Relaxed point defects in BrPS2Zn4 (I-42m)

Each is one defect in a periodic cell, named by the atoms that it adds and removes. Nearby atoms may have rearranged, and its site needn't be the most stable one. Unless it was free, the lattice is the bulk crystal's, which may come from another functional.

P in place of one Zn atom (Br6P7S12Zn23, charge +1), loosely relaxed in r2SCAN:
48
Lattice="2.7592 -8.2777 -5.58 2.7592 8.2777 -5.58 8.2777 -2.7592 5.58" pbc="T T T"
S 5.504 -2.803 -8.319
Zn 6.688 -1.205 -7.072
Zn 4.355 1.21 -7.112
Zn 4.274 -4.345 -6.959
Br 8.234 -2.764 -5.588
Br 2.809 -2.74 -5.55
P 5.55 0.054 -5.578
Br 2.808 2.742 -5.638
P 5.433 5.522 -5.592
P 5.5 -5.543 -5.347
P 4.183 -6.835 -4.134
Zn 12.223 -4.379 -4.117
Zn 9.817 -1.195 -4.115
Zn 4.328 -1.132 -4.07
Zn 4.295 4.272 -4.069
Zn 6.713 1.235 -4.03
Zn 6.778 -4.247 -3.936
S 8.151 5.507 -2.882
S 5.515 -8.035 -2.809
S 3.008 -5.474 -2.82
S 8.366 -5.452 -2.751
S 5.562 -2.663 -2.754
S 11.097 -2.728 -2.842
S 2.759 0.013 -2.754
S 8.297 0.017 -2.802
S 5.436 2.731 -2.71
Zn 9.435 -9.561 -1.601
Zn 1.502 -1.617 -1.592
Zn 9.576 -3.883 -1.469
Zn 7.152 -1.504 -1.462
Zn 9.531 1.552 -1.51
Zn 7.053 3.96 -1.484
Zn 7.152 -6.922 -1.422
Zn 4.095 -3.851 -1.398
Zn 3.918 1.489 -1.373
Br 10.715 5.172 -0.464
P 8.29 -8.341 -0.069
Br 5.529 -5.492 0.03
P 8.316 -2.74 0.034
Br 5.505 -0.008 0.036
P 8.24 2.688 -0.018
Zn 9.532 -7.119 1.37
Zn 3.912 -1.51 1.407
Zn 7.067 -3.973 1.487
Zn 9.524 -1.517 1.505
Zn 7.086 1.514 1.522
S 8.305 -5.629 2.671
S 8.305 -0.005 2.832

P in place of one Zn atom (Br6P7S12Zn23, charge +2, atomic moments summing to 0.7 μB), loosely relaxed in r2SCAN:
48
Lattice="2.7592 -8.2777 -5.58 2.7592 8.2777 -5.58 8.2777 -2.7592 5.58" pbc="T T T"
S 5.493 -2.826 -8.329
Zn 4.273 1.145 -7.084
Zn 4.231 -4.327 -6.994
Zn 6.61 -1.265 -7.036
P 10.997 -0.062 -5.665
Br 8.226 -2.774 -5.61
Br 2.795 -2.738 -5.56
P 5.541 0.061 -5.565
Br 2.798 2.738 -5.637
P 5.433 5.459 -5.609
P 5.513 -5.519 -5.407
P 4.315 -6.71 -4.067
Zn 12.224 -4.362 -4.094
Zn 9.792 -1.202 -4.113
Zn 4.327 -1.138 -4.058
Zn 4.291 4.241 -4.059
Zn 6.804 -4.216 -3.957
Zn 6.724 1.237 -4.023
S 5.458 -8.049 -2.88
S 2.985 -5.544 -2.891
S 8.344 -5.471 -2.782
S 5.548 -2.689 -2.765
S 11.051 -2.743 -2.847
S 8.291 0.009 -2.799
S 8.213 5.497 -2.832
S 2.758 0.009 -2.746
S 5.444 2.726 -2.705
Zn 9.47 -9.542 -1.563
Zn 7.12 -6.925 -1.462
Zn 9.53 -3.898 -1.482
Zn 1.521 -1.581 -1.543
Zn 7.144 -1.515 -1.47
Zn 9.513 1.53 -1.498
Zn 7.047 3.952 -1.485
Zn 4.105 -3.904 -1.421
Zn 3.95 1.464 -1.395
Br 10.897 5.363 -0.192
Br 5.532 -5.506 0.019
P 8.308 -2.741 0.032
Br 5.524 0.001 0.034
P 8.271 2.724 -0.024
Zn 9.407 -6.985 1.296
Zn 4.054 -1.64 1.305
Zn 7.08 -3.97 1.495
Zn 9.529 -1.526 1.5
Zn 7.117 1.539 1.513
S 8.291 -5.573 2.74
S 8.297 -0.014 2.82

Zn in place of one Br atom (Br5P6S12Zn25, charge -1), relaxed in r2SCAN:
48
Lattice="2.7592 -8.2777 -5.58 2.7592 8.2777 -5.58 8.2777 -2.7592 5.58" pbc="T T T"
S 5.498 2.811 -8.273
S 5.542 -2.851 -8.203
S 8.344 -0.049 -8.249
Zn 4.295 -4.445 -6.995
Zn 6.776 -1.263 -6.989
Zn 4.293 1.235 -7.024
Br 2.76 -2.778 -5.58
P 5.543 0.014 -5.568
Br 2.768 2.815 -5.577
P 5.318 -5.781 -5.454
Br 8.227 -2.856 -5.465
Zn 4.332 -1.216 -4.105
Zn 9.878 -1.229 -4.097
Zn 6.731 1.26 -4.084
Zn 4.326 4.413 -4.08
Zn 6.562 -4.478 -4.028
Zn 4.007 -7.079 -3.91
Zn 12.576 -4.038 -3.907
S 2.799 0.047 -2.882
S 8.289 -5.553 -2.79
S 5.496 -2.767 -2.776
S 8.319 0.049 -2.805
S 5.514 2.816 -2.76
S 10.999 -2.749 -2.687
Zn 1.209 -1.269 -1.705
Zn 7.278 -7.235 -1.487
Zn 9.443 -3.985 -1.464
Zn 3.822 -3.8 -1.47
Zn 7.082 -1.513 -1.524
Zn 3.925 1.561 -1.466
Zn 9.506 1.647 -1.502
Zn 7.126 4.016 -1.489
P 8.496 -8.568 -0.09
Br 5.496 -5.537 -0.1
P 2.507 -2.518 -0.104
P 8.25 -2.736 -0.004
Br 5.601 0.088 -0.038
P 8.515 3.024 0.036
Zn 11.006 5.517 -0.022
Zn 9.508 -7.201 1.421
Zn 6.988 -4.013 1.394
Zn 3.867 -1.487 1.4
Zn 9.502 -1.505 1.444
Zn 7.232 1.758 1.45
S 8.248 -5.601 2.597
S 5.406 -2.77 2.608
S 8.292 0.079 2.682
Zn 6.999 -1.538 3.86

Zn in place of one Br atom (Br5P6S12Zn25, charge -3), loosely relaxed in r2SCAN:
48
Lattice="2.7592 -8.2777 -5.58 2.7592 8.2777 -5.58 8.2777 -2.7592 5.58" pbc="T T T"
Zn 5.506 0.034 -10.478
S 5.459 -2.841 -8.371
Zn 6.695 -1.175 -7.265
Zn 4.367 1.166 -7.263
Zn 4.389 -4.375 -7.03
P 5.523 -0.012 -5.684
Br 8.298 -2.73 -5.59
P 5.661 -5.458 -5.506
Br 2.775 -2.758 -5.521
Zn 12.269 -4.349 -4.429
Zn 4.298 -6.751 -4.199
Zn 6.758 1.231 -4.231
Zn 4.252 4.394 -4.185
Zn 9.938 -1.274 -4.144
Zn 4.327 -1.137 -4.112
Zn 6.785 -4.274 -3.978
S 8.284 -0.048 -2.914
S 10.972 2.671 -2.876
S 5.483 2.773 -2.947
S 8.165 5.48 -2.853
S 10.971 -2.842 -2.768
S 5.507 -2.697 -2.752
S 2.812 0.057 -2.813
S 5.662 -8.2 -2.679
S 8.317 -5.533 -2.672
S 2.865 -5.371 -2.673
Zn 9.425 1.522 -1.573
Zn 7.011 3.931 -1.571
Zn 3.708 -3.612 -1.463
Zn 7.1 -1.514 -1.483
Zn 3.967 1.61 -1.532
Zn 7.385 -7.345 -1.431
Zn 9.495 -3.925 -1.396
Zn 0.827 -0.991 -1.406
Br 5.515 -5.501 -0.054
P 2.402 -2.381 -0.067
Br 11.02 -0.013 -0.096
P 8.106 2.614 -0.084
P 8.661 -8.612 -0.033
Br 5.485 -0.057 -0.012
P 8.257 -2.72 0.071
Zn 9.518 -7.192 1.535
Zn 7.002 -3.997 1.498
Zn 3.828 -1.538 1.509
Zn 9.514 -1.507 1.539
Zn 7.062 1.529 1.572
S 8.321 0.04 2.817
Zn 7.309 -1.856 4.152

Zn in place of one Br atom (Br5P6S12Zn25, charge -2, atomic moments summing to 0.5 μB), relaxed in r2SCAN:
48
Lattice="2.7592 -8.2777 -5.58 2.7592 8.2777 -5.58 8.2777 -2.7592 5.58" pbc="T T T"
Zn 5.536 0.029 -10.685
S 5.488 -2.845 -8.297
Zn 4.332 1.193 -7.157
Zn 6.721 -1.215 -7.135
Zn 4.322 -4.401 -7.015
P 5.522 0 -5.629
P 5.543 -5.553 -5.486
Br 2.76 -2.776 -5.543
Br 8.272 -2.78 -5.542
Zn 6.753 1.257 -4.191
Zn 4.284 4.414 -4.156
Zn 12.316 -4.268 -4.122
Zn 4.312 -1.176 -4.115
Zn 9.917 -1.247 -4.131
Zn 4.276 -6.814 -4.01
Zn 6.711 -4.332 -3.989
S 8.301 0.007 -2.877
S 5.493 2.798 -2.882
S 8.173 5.488 -2.907
S 5.494 -2.712 -2.753
S 2.795 0.058 -2.838
S 5.635 -8.265 -2.663
S 8.306 -5.557 -2.72
S 2.818 -5.413 -2.669
S 10.974 -2.809 -2.727
Zn 0.943 -1.012 -1.568
Zn 7.37 -7.328 -1.457
Zn 3.734 -3.66 -1.467
Zn 7.103 -1.506 -1.512
Zn 3.953 1.607 -1.515
Zn 9.475 1.577 -1.55
Zn 7.059 3.959 -1.548
Zn 9.466 -3.972 -1.417
P 8.627 -8.625 -0.06
Br 5.5 -5.521 -0.091
P 2.418 -2.403 -0.096
Br 11.036 0.016 -0.061
P 8.247 -2.73 0.028
Br 5.526 0.007 -0.04
P 8.267 2.769 -0.028
Zn 6.976 -4.02 1.422
Zn 9.503 -7.203 1.498
Zn 3.846 -1.531 1.454
Zn 9.515 -1.506 1.473
Zn 7.102 1.571 1.493
S 8.228 -5.59 2.648
S 8.304 0.027 2.759
Zn 7.246 -1.819 4.017

Zn in place of one S atom (Br6P6S11Zn25, charge +4), relaxed in r2SCAN:
48
Lattice="2.7592 -8.2777 -5.58 2.7592 8.2777 -5.58 8.2777 -2.7592 5.58" pbc="T T T"
S 5.508 -2.813 -8.373
S 8.258 -0.1 -8.322
Zn 4.277 -4.384 -7.114
Zn 6.694 -1.328 -7.046
Zn 3.859 0.618 -6.856
Zn 3.824 4.471 -6.569
P 5.532 -5.467 -5.582
Br 8.27 -2.789 -5.601
Br 2.828 -2.746 -5.586
P 11.044 -0.072 -5.573
P 5.557 -0.014 -5.617
Br 2.778 8.249 -5.573
Zn 4.696 -7.137 -4.419
Zn 6.813 -4.371 -4.083
Zn 12.276 -4.411 -4.125
Zn 4.403 -1.222 -4.069
Zn 9.768 -1.243 -4.128
Zn 6.668 1.272 -4.149
Zn 4.486 4.411 -3.811
S 10.911 -2.915 -2.939
S 8.204 -0.018 -2.93
S 8.27 -5.642 -2.822
S 5.649 -2.748 -2.826
S 2.881 0.084 -2.842
S 5.595 2.767 -2.76
S 8.292 5.513 -2.725
Zn 9.237 1.528 -1.667
Zn 9.424 -4.102 -1.565
Zn 9.546 -9.439 -1.513
Zn 7.112 -7.173 -1.544
Zn 7.165 -1.512 -1.487
Zn 1.694 -1.236 -1.476
Zn 4.024 1.621 -1.476
Zn 7.075 3.989 -1.405
Zn 4.495 -3.645 -1.165
Br 10.931 -0.16 -0.179
Br 5.553 -5.544 -0.01
P 8.349 -2.807 -0.038
P 2.789 -2.721 0.001
Br 5.489 -0.083 -0.01
P 8.295 2.698 -0.022
Zn 9.184 -6.623 1.046
Zn 6.931 -3.796 1.392
Zn 7.054 1.476 1.428
Zn 9.415 -1.66 1.587
Zn 4.084 -1.5 1.625
S 8.285 -0.031 2.748
S 8.343 -5.476 2.835

Zn in place of one S atom (Br6P6S11Zn25, charge -2), relaxed in r2SCAN:
48
Lattice="2.7592 -8.2777 -5.58 2.7592 8.2777 -5.58 8.2777 -2.7592 5.58" pbc="T T T"
S 5.524 -2.777 -8.397
S 8.215 -0.079 -8.407
Zn 5.133 2.929 -8.319
Zn 4.454 0.937 -7.385
Zn 4.32 -4.302 -7.036
Zn 6.683 -1.21 -7.041
Br 8.29 -2.747 -5.593
Br 2.755 8.24 -5.571
P 5.379 -5.555 -5.457
P 5.457 -0.016 -5.546
Br 8.361 2.744 -5.399
Zn 12.245 -4.316 -4.154
Zn 4.32 4.284 -4.165
Zn 6.704 -4.259 -4.129
Zn 6.719 1.23 -4.127
Zn 4.303 -1.2 -4.023
Zn 9.945 -1.174 -4.041
Zn 4.498 -6.223 -3.329
S 8.169 -5.578 -2.777
S 10.885 -2.917 -2.825
S 5.686 -2.614 -2.789
S 8.325 0.056 -2.807
S 5.457 2.735 -2.762
S 2.748 -0.003 -2.732
S 10.852 2.99 -2.73
S 8.17 5.613 -2.686
Zn 4.18 -4.107 -1.801
Zn 7.011 -7.235 -1.538
Zn 9.349 -4.024 -1.471
Zn 1.543 -1.625 -1.458
Zn 7.169 -1.435 -1.467
Zn 9.489 1.575 -1.469
Zn 7.018 3.948 -1.474
Zn 9.517 -9.474 -1.356
Zn 3.881 1.586 -1.399
Br 11.035 -5.407 -0.125
P 2.871 -2.944 -0.145
P 8.304 -8.164 0.047
P 8.246 -2.722 0.046
Br 5.477 -0.004 0.029
Br 10.991 0.003 0.042
P 8.21 2.712 0.02
Zn 3.87 -1.638 1.437
Zn 6.914 -3.797 1.545
Zn 9.527 -1.531 1.502
Zn 9.372 -6.746 1.55
Zn 7.018 1.536 1.556
S 8.264 -0.01 2.823

Zn in place of one S atom (Br6P6S11Zn25, charge -4), relaxed in r2SCAN:
48
Lattice="2.7592 -8.2777 -5.58 2.7592 8.2777 -5.58 8.2777 -2.7592 5.58" pbc="T T T"
S 5.56 -2.729 -8.403
Zn 4.752 1.065 -7.631
Zn 4.725 3.411 -7.421
Zn 4.389 -4.3 -7.086
Zn 6.757 -1.111 -7.09
Br 8.256 -2.818 -5.594
P 5.463 0.014 -5.603
P 5.241 -5.618 -5.454
Br 8.402 2.731 -5.373
Br 2.605 2.788 -5.262
Zn 4.362 4.313 -4.154
Zn 6.552 -4.39 -4.075
Zn 12.254 -4.3 -4.149
Zn 4.342 -1.201 -4.082
Zn 9.892 -1.201 -4.077
Zn 6.715 1.206 -4.142
Zn 3.596 -5.883 -3.471
S 5.506 -8.271 -2.844
S 8.216 -5.548 -2.805
S 10.968 -2.838 -2.843
S 5.693 -2.61 -2.777
S 8.34 0.062 -2.794
S 5.488 2.729 -2.768
S 2.767 -0.055 -2.742
S 8.203 5.526 -2.737
Zn 4.263 -4.198 -1.739
Zn 7.021 -7.188 -1.557
Zn 9.417 -3.957 -1.517
Zn 1.572 -1.712 -1.49
Zn 7.173 -1.428 -1.459
Zn 9.573 1.624 -1.533
Zn 7.032 3.936 -1.458
Zn 9.456 -9.563 -1.394
Zn 3.802 1.645 -1.434
Br 11.053 -5.379 -0.202
P 2.942 -2.875 -0.077
Br 11.011 5.374 -0.134
P 8.257 -8.246 -0.009
P 8.27 -2.721 0.038
Br 5.503 0.025 -0.007
P 8.265 2.7 -0.001
Zn 9.859 -7.347 1.397
Zn 3.848 -1.556 1.539
Zn 7.037 1.517 1.506
Zn 7.022 -3.878 1.558
Zn 9.473 -1.572 1.599
S 8.235 -5.422 2.723
S 8.204 -0.016 2.852

Zn in place of one S atom (Br6P6S11Zn25, charge +3, atomic moments summing to 0.5 μB), relaxed in r2SCAN:
48
Lattice="2.7592 -8.2777 -5.58 2.7592 8.2777 -5.58 8.2777 -2.7592 5.58" pbc="T T T"
Br 5.519 -0.029 -11.129
S 5.474 -2.792 -8.352
S 8.302 -0.152 -8.367
Zn 4.579 3.893 -7.248
Zn 4.247 -4.368 -7.09
Zn 6.687 -1.29 -7.065
Zn 3.922 0.865 -6.849
P 5.514 -5.462 -5.569
Br 8.238 -2.759 -5.572
P 11.032 -0.078 -5.583
P 5.565 0.041 -5.61
P 5.444 5.486 -5.618
Br 2.779 -2.752 -5.549
Zn 4.691 -7.149 -4.414
Zn 12.217 -4.368 -4.072
Zn 6.77 -4.335 -4.062
Zn 4.334 -1.161 -4.096
Zn 9.758 -1.221 -4.104
Zn 6.704 1.27 -4.084
Zn 4.286 4.299 -3.978
S 10.927 -2.825 -2.852
S 8.262 -5.589 -2.801
S 5.623 -2.675 -2.833
S 2.811 0.059 -2.795
S 8.27 0.052 -2.838
S 5.529 2.787 -2.784
S 8.282 5.477 -2.754
Zn 7.109 -7.156 -1.552
Zn 9.516 -9.487 -1.52
Zn 9.426 -4.051 -1.513
Zn 7.163 -1.476 -1.484
Zn 1.578 -1.37 -1.498
Zn 3.998 1.612 -1.476
Zn 9.373 1.587 -1.524
Zn 7.016 3.994 -1.429
Zn 4.475 -3.62 -1.18
Br 5.552 -5.529 -0.034
P 8.302 -2.776 -0.015
Br 5.479 -0.062 -0.008
Br 10.984 0.013 -0.023
P 8.23 2.756 0.012
Zn 9.234 -6.764 1.21
Zn 7.03 -3.899 1.473
Zn 4.07 -1.615 1.509
Zn 9.437 -1.607 1.545
Zn 7.036 1.491 1.459
S 8.26 -0.026 2.771
S 8.297 -5.471 2.854

Zn in place of one S atom (Br6P6S11Zn25, charge -1, atomic moments summing to 0.5 μB), relaxed in r2SCAN:
48
Lattice="2.7592 -8.2777 -5.58 2.7592 8.2777 -5.58 8.2777 -2.7592 5.58" pbc="T T T"
S 5.53 -2.759 -8.42
Zn 5.183 2.883 -8.171
Zn 6.654 -1.144 -7.122
Zn 4.088 1.079 -7.115
Zn 4.315 -4.267 -7.047
Br 8.259 -2.702 -5.639
P 5.446 0.024 -5.589
Br 2.784 8.25 -5.556
P 5.458 -5.494 -5.514
Br 8.387 2.703 -5.403
Zn 12.251 -4.308 -4.152
Zn 6.766 -4.211 -4.155
Zn 4.336 4.287 -4.161
Zn 9.846 -1.213 -4.078
Zn 6.689 1.223 -4.104
Zn 4.305 -1.185 -4.049
Zn 4.619 -6.095 -3.436
S 5.445 -8.302 -2.893
S 8.188 -5.564 -2.779
S 10.867 -2.9 -2.826
S 5.675 -2.622 -2.804
S 8.296 0.047 -2.805
S 5.468 2.749 -2.768
S 2.754 -0.003 -2.731
S 10.925 2.899 -2.732
S 8.206 5.58 -2.743
Zn 4.31 -4.168 -1.682
Zn 7.01 -7.219 -1.561
Zn 7.156 -1.456 -1.454
Zn 9.451 1.588 -1.481
Zn 7.027 3.976 -1.493
Zn 9.532 -9.524 -1.387
Zn 9.371 -4.044 -1.442
Zn 1.563 -1.599 -1.447
Zn 3.915 1.568 -1.418
P 2.877 -2.966 -0.167
P 8.259 -8.259 0.001
Br 11.027 -5.465 -0.03
Br 5.491 0 0.022
P 8.202 2.748 0.014
P 8.267 -2.727 0.054
Br 10.93 0.009 0.086
Zn 3.908 -1.627 1.399
Zn 9.298 -6.934 1.531
Zn 6.984 -3.861 1.544
Zn 7.029 1.546 1.545
Zn 9.489 -1.536 1.559
S 8.254 0.009 2.846

Zn in place of one S atom (Br6P6S11Zn25, charge -3, atomic moments summing to 0.5 μB), loosely relaxed in r2SCAN:
48
Lattice="2.7592 -8.2777 -5.58 2.7592 8.2777 -5.58 8.2777 -2.7592 5.58" pbc="T T T"
S 5.542 -2.777 -8.383
S 8.249 -0.03 -8.361
Zn 5.051 3.171 -8.013
Zn 4.735 0.889 -7.63
Zn 4.37 -4.359 -7.055
Zn 6.729 -1.209 -7.027
Br 8.257 -2.808 -5.569
P 5.461 -0.003 -5.576
Br 2.732 2.787 -5.525
P 5.257 -5.63 -5.39
Br 8.409 2.741 -5.38
Zn 4.354 4.309 -4.156
Zn 6.595 -4.351 -4.071
Zn 12.268 -4.299 -4.134
Zn 4.301 -1.19 -4.052
Zn 9.9 -1.209 -4.062
Zn 6.693 1.219 -4.114
Zn 4.095 -6.372 -3.317
S 8.199 -5.557 -2.778
S 10.942 -2.869 -2.825
S 5.666 -2.617 -2.78
S 2.735 -0.008 -2.759
S 8.332 0.072 -2.812
S 5.478 2.749 -2.753
S 8.174 5.619 -2.709
Zn 4.274 -4.165 -1.657
Zn 7.05 -7.196 -1.54
Zn 9.403 -3.99 -1.479
Zn 1.572 -1.685 -1.508
Zn 7.168 -1.432 -1.496
Zn 9.513 1.591 -1.471
Zn 7.049 3.958 -1.478
Zn 9.531 -9.497 -1.391
Zn 3.776 1.66 -1.436
Br 11.008 -5.436 -0.097
P 2.909 -2.878 -0.094
Br 11.021 5.413 -0.105
P 8.287 -8.23 0.021
P 8.264 -2.693 0.025
Br 5.486 0.031 0.005
P 8.241 2.728 0.026
Zn 9.32 -6.869 1.543
Zn 6.943 -3.76 1.537
Zn 3.852 -1.548 1.475
Zn 9.541 -1.493 1.482
Zn 7.015 1.536 1.517
S 8.091 -5.298 2.795
S 8.253 0 2.803

Zn in place of one P atom (Br6P5S12Zn25, charge -1), relaxed in r2SCAN:
48
Lattice="2.7592 -8.2777 -5.58 2.7592 8.2777 -5.58 8.2777 -2.7592 5.58" pbc="T T T"
S 5.346 -2.908 -8.655
Zn 6.4 -1.135 -7.631
Zn 4.228 -4.268 -7.107
Zn 5.504 1.636 -6.542
Zn 5.375 -0.567 -5.663
P 5.48 -5.425 -5.602
Br 13.758 -2.777 -5.574
Br 8.208 -2.721 -5.621
P 10.996 -0.052 -5.579
P 5.492 5.445 -5.579
Zn 4.324 -6.697 -4.154
Zn 12.006 -4.308 -4.167
Zn 4.177 4.158 -4.245
Zn 6.772 -4.292 -4.12
Zn 9.806 -1.304 -4.068
Zn 6.191 1.13 -4.132
Zn 4.51 -1.104 -3.601
S 5.515 -8.281 -2.901
S 2.856 -5.397 -2.875
S 8.138 0.016 -2.942
S 8.255 -5.57 -2.806
S 11 -2.807 -2.784
S 10.999 2.729 -2.797
S 5.373 2.803 -2.752
S 8.242 5.494 -2.785
S 2.685 -0.024 -2.653
S 5.66 -2.851 -2.627
Zn 9.402 1.47 -1.597
Zn 9.465 -9.497 -1.509
Zn 7.04 -7.093 -1.491
Zn 4.057 -3.955 -1.451
Zn 9.48 -3.984 -1.531
Zn 7.199 -1.509 -1.465
Zn 6.945 3.991 -1.487
Zn 1.472 -1.618 -1.438
Zn 3.895 1.569 -1.44
Br 11.035 -0.162 -0.137
P 8.179 2.684 -0.108
Br 5.599 -5.529 0.014
Br 10.999 -5.535 -0.028
P 8.318 -2.783 0.032
Br 5.473 -0.045 -0.033
Zn 9.452 -7.042 1.428
Zn 7.045 -3.974 1.483
Zn 3.955 -1.607 1.463
Zn 9.542 -1.559 1.484
Zn 7.028 1.511 1.462
S 8.245 -0.041 2.753

Zn in place of one P atom (Br6P5S12Zn25, charge -3), relaxed in r2SCAN:
48
Lattice="2.7592 -8.2777 -5.58 2.7592 8.2777 -5.58 8.2777 -2.7592 5.58" pbc="T T T"
S 5.411 -2.802 -8.413
Zn 4.252 -4.318 -7.156
Zn 7.106 -0.486 -6.577
Zn 5.101 1.643 -6.532
Zn 4.725 -0.711 -6.306
P 5.474 -5.492 -5.631
Br 13.749 -2.781 -5.554
P 10.946 -0.094 -5.559
P 5.46 5.462 -5.572
Br 8.301 -2.906 -5.542
Zn 6.276 0.683 -4.575
Zn 4.301 -6.701 -4.13
Zn 12.123 -4.42 -4.067
Zn 6.685 -4.305 -4.112
Zn 9.789 -1.347 -4.024
Zn 4.203 4.285 -4.044
Zn 4.575 -0.916 -3.908
S 5.636 -8.193 -2.928
S 2.838 -5.364 -2.909
S 8.261 -5.55 -2.836
S 10.996 -2.867 -2.8
S 8.301 -0.045 -2.815
S 11.006 2.725 -2.789
S 5.471 2.765 -2.839
S 8.239 5.488 -2.801
S 5.578 -2.78 -2.729
S 2.679 -0.003 -2.696
Zn 9.43 -9.523 -1.482
Zn 7.1 -7.054 -1.488
Zn 9.47 -3.998 -1.527
Zn 4.019 -3.923 -1.484
Zn 1.502 -1.577 -1.469
Zn 7.181 -1.565 -1.517
Zn 9.458 1.435 -1.512
Zn 3.955 1.622 -1.547
Zn 6.964 3.896 -1.536
Br 10.863 -5.681 -0.108
Br 5.497 -0.044 -0.067
P 8.242 2.713 -0.084
Br 5.612 -5.455 -0.048
P 8.297 -2.798 0.026
Br 10.916 -0.001 0.065
Zn 9.42 -7.101 1.445
Zn 3.957 -1.584 1.441
Zn 7.04 1.52 1.428
Zn 7.041 -3.997 1.482
Zn 9.493 -1.577 1.505
S 8.18 -0.06 2.763

Zn in place of one P atom (Br6P5S12Zn25, charge -2, atomic moments summing to 0.6 μB), relaxed in r2SCAN:
48
Lattice="2.7592 -8.2777 -5.58 2.7592 8.2777 -5.58 8.2777 -2.7592 5.58" pbc="T T T"
Br 5.486 -0.046 -11.095
S 5.476 -2.825 -8.356
S 8.173 -0.033 -8.249
Zn 4.304 -4.389 -7.147
Zn 4.036 -0.278 -6.675
Zn 5.47 1.716 -6.539
Zn 6.43 -0.565 -6.323
P 5.506 -5.586 -5.62
Br 8.236 -2.812 -5.599
P 11.013 -0.072 -5.534
P 5.517 5.512 -5.541
Zn 4.74 -0.933 -4.315
Zn 6.438 0.947 -4.265
Zn 12.214 -4.527 -4.098
Zn 6.714 -4.347 -4.142
Zn 9.773 -1.314 -4.088
Zn 4.235 4.285 -4.072
Zn 4.372 -6.756 -4.046
S 8.195 -5.684 -2.855
S 2.938 -5.271 -2.892
S 10.83 -3.038 -2.894
S 5.641 -2.717 -2.846
S 2.806 -0.059 -2.826
S 8.308 -0.002 -2.839
S 5.498 2.729 -2.818
S 8.24 5.496 -2.757
Zn 7.018 -7.157 -1.463
Zn 9.313 -4.16 -1.519
Zn 4.103 -3.765 -1.51
Zn 1.589 -1.53 -1.483
Zn 7.175 -1.549 -1.532
Zn 3.961 1.515 -1.546
Zn 9.501 1.487 -1.529
Zn 6.992 3.922 -1.494
Zn 9.48 -9.543 -1.449
Br 10.914 -5.687 -0.131
P 8.228 2.658 -0.065
Br 5.653 -5.42 -0.033
P 8.307 -2.787 -0.001
Br 5.486 -0.088 -0.029
Br 11.02 -0.019 -0.007
Zn 7.042 1.429 1.439
Zn 9.452 -7.071 1.495
Zn 7.06 -3.943 1.51
Zn 9.564 -1.605 1.473
Zn 3.869 -1.53 1.597
S 8.287 -5.502 2.808
S 8.241 -0.113 2.76

S in place of one P atom (Br12P11S25Zn48, charge +1), relaxed in r2SCAN:
96
Lattice="-8.2777 -8.2777 -5.58 8.2777 -8.2777 -5.58 5.5184 -5.5184 11.16" pbc="T T T"
Zn 1.548 -15.014 -9.692
S 0.016 -13.814 -8.347
Zn -4.31 -12.23 -7.081
Zn 1.218 -12.221 -7.07
Br 2.72 -13.838 -5.562
P 5.505 -11.052 -5.585
P 0.006 -11.021 -5.583
Br -2.765 -8.275 -5.569
Br 8.274 -8.28 -5.575
Zn 4.337 -17.771 -4.091
Zn 1.25 -15.306 -4.051
Zn 4.312 -12.251 -4.076
Zn -1.213 -12.214 -4.096
Zn -4.306 -9.826 -4.082
Zn 1.212 -9.815 -4.084
Zn 6.726 -9.832 -4.114
Zn -1.202 -6.728 -4.104
Zn 4.305 -6.729 -4.085
S 2.743 -16.571 -2.811
S -0.016 -13.808 -2.816
S 5.521 -13.804 -2.793
S -2.756 -11.029 -2.786
S 2.755 -11.045 -2.795
S 8.259 -11.025 -2.768
S -5.536 -8.266 -2.766
S 0.008 -8.265 -2.794
S 5.533 -8.295 -2.771
S -2.751 -5.516 -2.797
S 2.769 -5.515 -2.785
Zn 3.971 -20.52 -1.498
Zn 3.97 -15.009 -1.498
Zn -3.96 -12.584 -1.501
Zn 1.547 -12.592 -1.493
Zn 7.059 -12.611 -1.482
Zn -1.533 -9.476 -1.496
Zn 3.939 -9.492 -1.497
Zn 9.527 -9.532 -1.528
Zn -3.942 -7.057 -1.497
Zn 1.55 -7.055 -1.49
Zn 7.014 -7.017 -1.527
Zn -1.542 -3.963 -1.498
Br 0.004 -16.551 -0.005
Br 5.505 -16.564 0.005
P -2.766 -13.787 0.004
P 2.765 -13.799 -0.009
P 8.275 -13.813 -0.002
Br 0.002 -11.047 -0.012
Br 5.55 -10.996 0.012
Br 10.999 -10.999 -0.01
P -2.753 -8.277 -0.005
P 2.746 -8.283 -0.004
S 8.271 -8.277 -0.004
Br 5.552 -5.552 -0.003
Br -0.001 -5.508 0.014
P 2.763 -2.762 0.01
Zn 3.967 -18.105 1.504
Zn 1.558 -15.008 1.492
Zn 7.064 -15.02 1.491
Zn -1.538 -12.591 1.495
Zn 3.964 -12.594 1.498
Zn 9.492 -12.615 1.484
Zn 1.543 -9.499 1.49
Zn 7.022 -9.535 1.53
Zn -1.536 -7.074 1.489
Zn 3.936 -7.065 1.486
Zn 1.545 -3.972 1.492
S 8.284 -16.56 2.788
S 2.77 -16.549 2.796
S 0.01 -13.798 2.789
S 5.527 -13.79 2.782
S 11.04 -13.796 2.789
S -2.754 -11.038 2.788
S 2.768 -11.034 2.784
S 8.297 -11.022 2.765
S 0.002 -8.283 2.788
S 5.532 -8.26 2.764
S 2.759 -5.512 2.793
Zn -1.197 -15.342 4.091
Zn 4.316 -15.326 4.089
Zn 9.828 -15.338 4.09
Zn 1.216 -12.241 4.083
Zn 6.731 -12.242 4.082
Zn -1.208 -9.823 4.091
Zn 4.313 -9.826 4.087
Zn 9.827 -9.828 4.114
Zn 1.211 -6.737 4.084
Zn 6.726 -6.725 4.105
Br 8.285 -13.785 5.583
P 0.002 -11.038 5.576
P 5.531 -11.029 5.573
P 11.045 -11.045 5.589
Br 2.77 -8.28 5.571
Zn 1.217 -9.83 7.064
Zn 6.734 -9.829 7.079
Zn 4.313 -6.738 7.071
S 5.529 -8.273 8.373
